Relaxed structures from a DFT study of the aqueous equilibrium [Zn(C2H5O7P2)(H2O)4]⁻ ⇌ [Zn(C2H4O7P2)(H2O)4]²⁻ + H⁺; ligand, in any protonation state: 1-hydroxyethane-1,1-diphosphonate

They can include metastable forms and fragments. Learned potentials proposed many of the starting structures.

A dissolved species (2 C, 8 H, 9 O, 2 P and 1 Zn atoms, charge -2, singlet), relaxed in B3LYP-D4 in a continuum of water:
22
pbc="F F F"
Zn -1.626 1.307 -0.905
O -0.282 0.212 -1.874
P 1.018 -0.172 -1.11
O 1.58 1.053 -0.36
O 2.008 -0.888 -1.991
C 0.398 -1.337 0.217
C 1.534 -2.155 0.825
O -0.534 -2.264 -0.371
P -0.497 -0.391 1.539
O -0.922 -1.258 2.68
O -1.636 0.381 0.864
O 0.611 0.649 2.064
H 2.286 -1.5 1.287
H 1.148 -2.838 1.596
H 2.026 -2.75 0.042
O -0.306 2.892 -0.428
O -3.234 1.854 -1.742
H -3.899 2.079 -1.076
H -0.214 3.541 -1.143
H -1.122 -1.769 -0.966
H 1.117 0.991 1.269
H 0.545 2.361 -0.416

A dissolved species (2 C, 10 H, 10 O, 2 P and 1 Zn atoms, charge -2, singlet), relaxed in B3LYP-D4 in a continuum of water:
25
pbc="F F F"
Zn -0.758 0.411 -2.494
O -1.641 -0.171 -0.843
P -1.545 0.537 0.536
O -2.796 0.299 1.36
O -1.128 1.996 0.368
C -0.22 -0.336 1.542
C 0.203 0.567 2.711
O -0.813 -1.549 2.054
P 1.261 -0.871 0.581
O 2.261 -1.475 1.709
O 0.901 -1.985 -0.374
O 1.974 0.329 0.019
H 0.768 1.441 2.36
H 0.832 0.002 3.414
H -0.686 0.924 3.253
O 0.536 1.819 -1.669
O -1.774 0.978 -3.995
O 0.455 -1.225 -2.813
H -0.065 2.117 -0.922
H -1.191 1.188 -4.738
H 0.691 -1.576 -1.893
H 1.986 -2.345 2.043
H -1.755 -1.341 2.204
H 1.295 -1.027 -3.256
H 1.211 1.293 -1.157

A dissolved species (2 C, 8 H, 9 O, 2 P and 1 Zn atoms, charge -2, singlet), relaxed in B3LYP-D4 in a continuum of water:
22
pbc="F F F"
Zn 1.249 -1.468 -0.853
O -0.672 -1.077 -1.18
P -1.135 0.374 -0.886
O -0.178 1.378 -1.566
O -2.597 0.604 -1.175
C -0.908 0.61 0.954
C -1.518 -0.551 1.745
O -1.531 1.855 1.326
P 0.882 0.793 1.362
O 1.118 1.103 2.804
O 1.585 -0.46 0.837
O 1.332 2.061 0.485
H -2.579 -0.674 1.476
H -0.999 -1.496 1.537
H -1.455 -0.346 2.825
O 1.958 -0.022 -2.232
O 2.082 -3.164 -0.957
H -2.418 1.868 0.929
H 0.884 1.996 -0.41
H 1.967 -0.34 -3.148
H 1.188 0.618 -2.163
H 1.743 -3.663 -1.714

A dissolved species (2 C, 10 H, 10 O, 2 P and 1 Zn atoms, charge -2, singlet), relaxed in B3LYP-D4 in a continuum of water:
25
pbc="F F F"
Zn -0.872 0.413 -2.444
O -1.698 -0.067 -0.731
P -1.505 0.681 0.621
O -2.765 0.641 1.457
O -0.935 2.082 0.392
C -0.221 -0.303 1.575
C 0.148 0.46 2.848
O -0.807 -1.556 1.996
P 1.297 -0.741 0.606
O 2.329 -1.317 1.718
O 0.946 -1.872 -0.337
O 1.973 0.47 0.027
H 0.712 1.371 2.607
H 0.766 -0.168 3.505
H -0.761 0.749 3.396
O 0.497 1.822 -1.76
O -1.945 0.934 -3.923
O 0.31 -1.246 -2.762
H -0.046 2.137 -0.968
H -1.396 1.06 -4.71
H 0.62 -1.54 -1.843
H 2.064 -2.179 2.082
H -1.024 -2.076 1.206
H 1.112 -1.072 -3.28
H 1.202 1.316 -1.276

A dissolved species (2 C, 10 H, 10 O, 2 P and 1 Zn atoms, charge -2, singlet), relaxed in B3LYP-D4 in a continuum of water:
25
pbc="F F F"
Zn -0.959 2.288 0.379
O 0.474 -0.149 -2.073
P -0.353 -1.347 -1.645
O -1.873 -0.876 -1.358
O -0.417 -2.505 -2.596
C 0.245 -1.888 0.012
C 1.689 -2.393 -0.084
O -0.62 -2.968 0.426
P 0.097 -0.544 1.312
O -1.085 0.382 0.865
O 1.401 0.245 1.356
O -0.251 -1.31 2.572
H 2.052 -2.698 0.909
H 2.362 -1.617 -0.476
H 1.734 -3.267 -0.752
O -0.471 2.203 -1.612
O -2.389 3.439 0.855
O 0.931 2.746 1.104
H -0.701 -2.882 1.396
H -1.868 -0.301 -0.549
H -0.069 1.292 -1.825
H 0.186 2.864 -1.879
H -2.29 4.299 0.422
H 0.921 3.193 1.965
H 1.253 1.793 1.276

A dissolved species (2 C, 8 H, 9 O, 2 P and 1 Zn atoms, charge -2, singlet), relaxed in B3LYP-D4 in a continuum of water:
22
pbc="F F F"
Zn -1.604 0.006 1.353
O -0.886 1.524 0.305
P 0.677 1.531 0.358
O 1.128 1.228 1.795
O 1.256 2.801 -0.222
C 1.172 0.097 -0.735
C 1.16 0.522 -2.209
O 2.516 -0.279 -0.354
P 0.1 -1.426 -0.52
O -0.328 -1.473 0.979
O -1.155 -1.278 -1.391
O 1.011 -2.581 -0.886
H 0.185 0.937 -2.499
H 1.929 1.289 -2.382
H 1.375 -0.339 -2.862
O -0.996 0.668 3.16
O -3.116 -0.601 0.162
H -2.487 -0.952 -0.567
H -0.07 0.931 2.809
H 2.616 -1.216 -0.604
H -0.86 -0.027 3.825
H -3.623 -1.363 0.485

A dissolved species (2 C, 12 H, 11 O, 2 P and 1 Zn atoms, charge -2, singlet), relaxed in B3LYP-D4 in a continuum of water:
28
pbc="F F F"
Zn 0.25 0.423 1.395
O 0.747 1.046 -0.498
P 1.209 -0.021 -1.526
O 1.788 0.612 -2.779
O 2.162 -1.031 -0.865
C -0.342 -0.943 -2.002
C -1.117 -0.171 -3.076
O 0.062 -2.223 -2.547
P -1.462 -1.301 -0.539
O -2.039 -2.673 -0.863
O -2.507 -0.181 -0.449
O -0.602 -1.323 0.748
H -0.524 -0.126 -4.002
H -1.335 0.857 -2.755
H -2.073 -0.671 -3.301
O -0.166 -0.039 3.494
O 1.149 2.278 2.171
O 2.119 -0.638 1.67
O -1.659 1.435 1.379
H -0.627 -2.853 -2.258
H 0.634 -0.291 3.983
H -0.544 0.703 3.992
H 1.682 2.693 1.474
H 1.77 2.121 2.9
H 2.25 -0.85 0.68
H 2.847 -0.045 1.912
H -1.574 2.331 1.019
H -2.096 0.883 0.645

A dissolved species (2 C, 10 H, 10 O, 2 P and 1 Zn atoms, charge -2, singlet), relaxed in B3LYP-D4 in a continuum of water:
25
pbc="F F F"
Zn 1.142 -1.117 0.705
O 1.053 -0.273 -1.099
P -0.35 -0.243 -1.78
O -0.258 0.265 -3.205
O -1.027 -1.615 -1.655
C -1.364 0.974 -0.791
C -1.051 2.409 -1.233
O -2.755 0.69 -1.077
P -1.153 0.834 1.073
O -0.649 -0.596 1.419
O -0.111 1.866 1.515
O -2.556 1.073 1.607
H -1.594 3.137 -0.61
H -1.361 2.55 -2.279
H 0.023 2.628 -1.158
O 0.421 -3.003 -0.048
O 2.622 -2.253 1.618
O 2.111 0.559 1.652
H 2.787 0.953 1.079
H 2.894 -3.051 1.135
H -0.119 -3.469 0.608
H -3.229 0.849 -0.237
H -0.232 -2.586 -0.709
H 3.439 -1.777 1.839
H 1.319 1.196 1.63

A dissolved species (2 C, 8 H, 9 O, 2 P and 1 Zn atoms, charge -2, singlet), relaxed in B3LYP-D4 in a continuum of water:
22
pbc="F F F"
Zn 0.641 -0.243 2.021
O -0.87 -1.123 1.045
P -1.149 -1.138 -0.46
O -0.085 -2.094 -1.189
O -2.524 -1.571 -0.852
C -0.723 0.54 -1.098
C -1.674 1.589 -0.512
O -0.87 0.471 -2.53
P 1.062 0.949 -0.717
O 1.104 1.252 0.804
O 1.867 -0.333 -1.017
O 1.426 2.137 -1.572
H -1.396 2.591 -0.873
H -2.707 1.379 -0.828
H -1.637 1.596 0.586
O 0.538 0.009 3.894
O 2.266 -1.429 1.361
H 0.8 -1.62 -1.208
H -0.456 1.266 -2.905
H 0.042 -0.715 4.303
H 2.07 -2.379 1.345
H 2.275 -1.132 0.403

A dissolved species (2 C, 12 H, 11 O, 2 P and 1 Zn atoms, charge -2, singlet), relaxed in B3LYP-D4 in a continuum of water:
28
pbc="F F F"
Zn -0.613 -0.925 -1.92
O -1.618 -0.455 1.66
P -0.814 0.838 1.733
O -0.953 1.595 3.044
O -1.079 1.744 0.499
C 1.019 0.413 1.685
C 1.297 -0.912 2.404
O 1.711 1.49 2.353
P 1.7 0.361 -0.023
O 1.014 -0.783 -0.762
O 1.212 1.755 -0.675
O 3.195 0.325 -0.024
H 0.886 -0.879 3.425
H 2.382 -1.086 2.473
H 0.839 -1.759 1.875
O 0.358 0.717 -3.172
O -2.068 0.531 -1.557
O -0.852 -2.197 -3.34
O -1.618 -2.07 -0.375
H -2.911 0.126 -1.303
H -0.308 1.251 -3.632
H -0.38 -1.907 -4.133
H -1.608 -1.466 0.439
H 1.064 1.86 2.985
H -1.751 1.039 -0.734
H -1.099 -2.85 -0.126
H 0.276 1.94 -0.323
H 0.72 1.304 -2.475

A dissolved species with 12 outer waters (2 C, 32 H, 21 O, 2 P and 1 Zn atoms, charge -2, singlet), relaxed in B3LYP-D4 in a continuum of water:
58
pbc="F F F"
Zn 1.134 -1.147 -0.741
O -0.812 -0.805 -0.525
P -1.284 0.637 -0.282
O -0.656 1.613 -1.298
O -2.803 0.718 -0.21
C -0.611 1.156 1.382
C -1.01 0.148 2.465
O -1.046 2.478 1.722
P 1.226 1.302 1.277
O 1.828 1.794 2.561
O 1.789 -0.038 0.797
O 1.458 2.416 0.155
H -2.107 0.077 2.52
H -0.607 -0.851 2.253
H -0.634 0.479 3.444
O 1.455 0.112 -2.341
O 1.765 -2.926 -0.932
H -1.983 2.633 1.469
H 0.782 2.304 -0.568
H 1.323 -0.357 -3.214
H 0.727 0.765 -2.245
H 2.485 -3.13 -0.3
O -4.065 -1.638 0.394
H -3.428 -2.324 0.148
H -3.602 -0.791 0.182
O 1.154 -1.331 -4.555
H 1.707 -1.045 -5.298
H 1.568 -2.175 -4.228
O 2.374 -1.904 2.767
H 2.783 -1.294 3.421
H 2.075 -1.285 2.065
O 0.618 3.123 4.643
H 1.022 2.658 3.874
H 1.316 3.129 5.314
O -1.855 1.454 -3.839
H -2.776 1.379 -3.506
H -1.339 1.505 -3.006
O -4.299 1.181 -2.444
H -3.77 1.019 -1.623
H -4.726 2.038 -2.295
O -0.302 -4.569 -0.502
H -0.118 -5.363 -1.025
H 0.484 -3.973 -0.661
O 3.231 0.252 4.326
H 4.168 0.48 4.232
H 2.76 0.837 3.682
O -1.857 4.087 -1.374
H -2.26 4.162 -2.251
H -1.409 3.205 -1.379
O 2.192 -3.571 -3.441
H 3.147 -3.641 -3.587
H 2.089 -3.34 -2.463
O 3.795 -3.445 1.02
H 3.353 -2.93 1.742
H 3.753 -4.368 1.31
O -3.581 3.185 0.661
H -3.529 2.253 0.349
H -3.091 3.663 -0.047

A dissolved species with 12 outer waters (2 C, 34 H, 22 O, 2 P and 1 Zn atoms, charge -2, singlet), relaxed in B3LYP-D4 in a continuum of water:
61
pbc="F F F"
Zn 1.653 -0.604 1.102
O 1.38 0.114 -0.758
P -0.065 0.133 -1.324
O -0.048 0.481 -2.812
O -0.788 -1.187 -1.041
C -0.958 1.493 -0.428
C -0.634 2.85 -1.066
O -2.368 1.226 -0.563
P -0.559 1.536 1.4
O -0.094 0.126 1.846
O 0.569 2.542 1.626
O -1.888 1.915 2.045
H -1.104 3.664 -0.496
H -1.023 2.873 -2.094
H 0.449 3.03 -1.099
O 0.763 -2.486 0.698
O 3.419 -1.661 1.354
O 2.661 1.033 2.009
H 3.445 1.321 1.515
H 3.481 -2.341 0.626
H 0.339 -2.959 1.462
H -2.781 1.504 0.276
H 0.041 -2.173 0.092
H 4.224 -1.122 1.301
H 1.971 1.756 1.898
O 3.117 -1.246 -2.421
H 2.558 -0.706 -1.812
H 2.503 -1.434 -3.168
O 1.064 -1.597 -4.293
H 0.613 -2.341 -3.835
H 0.647 -0.809 -3.871
O -1.956 -1.513 2.861
H -2.489 -0.903 3.418
H -1.256 -0.919 2.478
O -0.373 -3.694 2.836
H -1.049 -2.99 2.997
H -0.88 -4.484 2.595
O -2.392 -0.083 -4.093
H -1.546 0.128 -3.624
H -2.848 -0.693 -3.494
O 2.21 1.739 -3.699
H 1.378 1.319 -3.368
H 2.891 1.079 -3.497
O -3.01 -2.058 0.318
H -2.259 -1.689 -0.201
H -2.741 -1.894 1.249
O -2.52 4.598 2.088
H -2.36 3.624 2.072
H -1.617 4.962 1.973
O -3.231 0.668 4.005
H -2.879 0.97 4.856
H -2.716 1.171 3.318
O 0.227 5.199 1.709
H 0.381 4.216 1.686
H 0.654 5.501 2.525
O -0.319 -3.358 -2.611
H -0.503 -2.571 -2.036
H 0.319 -3.885 -2.107
O 3.057 -3.375 -0.683
H 3.1 -2.685 -1.392
H 2.138 -3.312 -0.349

A dissolved species with 12 outer waters (2 C, 36 H, 23 O, 2 P and 1 Zn atoms, charge -2, singlet), relaxed in B3LYP-D4 in a continuum of water:
64
pbc="F F F"
Zn 1.651 -0.855 0.627
O 0.86 0.006 -1.078
P -0.655 0.216 -1.284
O -0.935 0.655 -2.724
O -1.448 -1.036 -0.888
C -1.107 1.603 -0.149
C -0.544 2.919 -0.692
O -2.549 1.7 -0.11
P -0.509 1.292 1.614
O 0.057 -0.138 1.717
O 0.574 2.31 1.956
O -1.804 1.405 2.427
H -0.763 3.744 0.002
H -1.003 3.147 -1.665
H 0.545 2.861 -0.828
O 0.452 -2.637 0.254
O 2.55 -1.84 2.317
O 2.779 0.946 1.029
H 3.127 1.312 0.18
H 3.474 -1.576 2.445
H 0.024 -2.909 1.102
H -2.795 1.653 0.837
H -0.287 -2.191 -0.232
H 2.066 -1.535 3.131
H 2.083 1.577 1.347
O 3.31 -1.643 -0.531
H 3.286 -2.612 -0.569
H 3.226 -1.339 -1.467
O 1.192 1.891 4.648
H 0.261 1.93 4.962
H 1.093 2.074 3.683
O -1.73 -2.822 -2.906
H -1.92 -3.703 -2.554
H -1.637 -2.227 -2.116
O 0.275 -1.351 -4.358
H -0.252 -2.085 -3.985
H -0.095 -0.576 -3.881
O 3.778 1.825 -1.398
H 4.746 1.858 -1.395
H 3.55 1.148 -2.066
O -3.117 -0.478 -3.864
H -2.323 -0.01 -3.497
H -2.896 -1.416 -3.71
O -4.559 0.406 -1.608
H -3.827 0.813 -1.098
H -4.12 0.053 -2.414
O -1.074 -3.148 2.511
H -1.734 -2.466 2.223
H -0.642 -2.76 3.287
O -1.593 1.853 5.071
H -1.852 1.033 5.517
H -1.706 1.664 4.099
O -2.835 -1.269 1.483
H -2.629 -0.43 1.94
H -2.383 -1.17 0.608
O 1.076 2.096 -3.928
H 0.321 1.636 -3.487
H 1.824 1.5 -3.756
O 2.665 -0.351 -2.891
H 2.239 -0.836 -3.621
H 1.898 -0.175 -2.266
O 0.842 -0.89 4.169
H 0.389 -0.643 3.32
H 1.11 -0.008 4.51
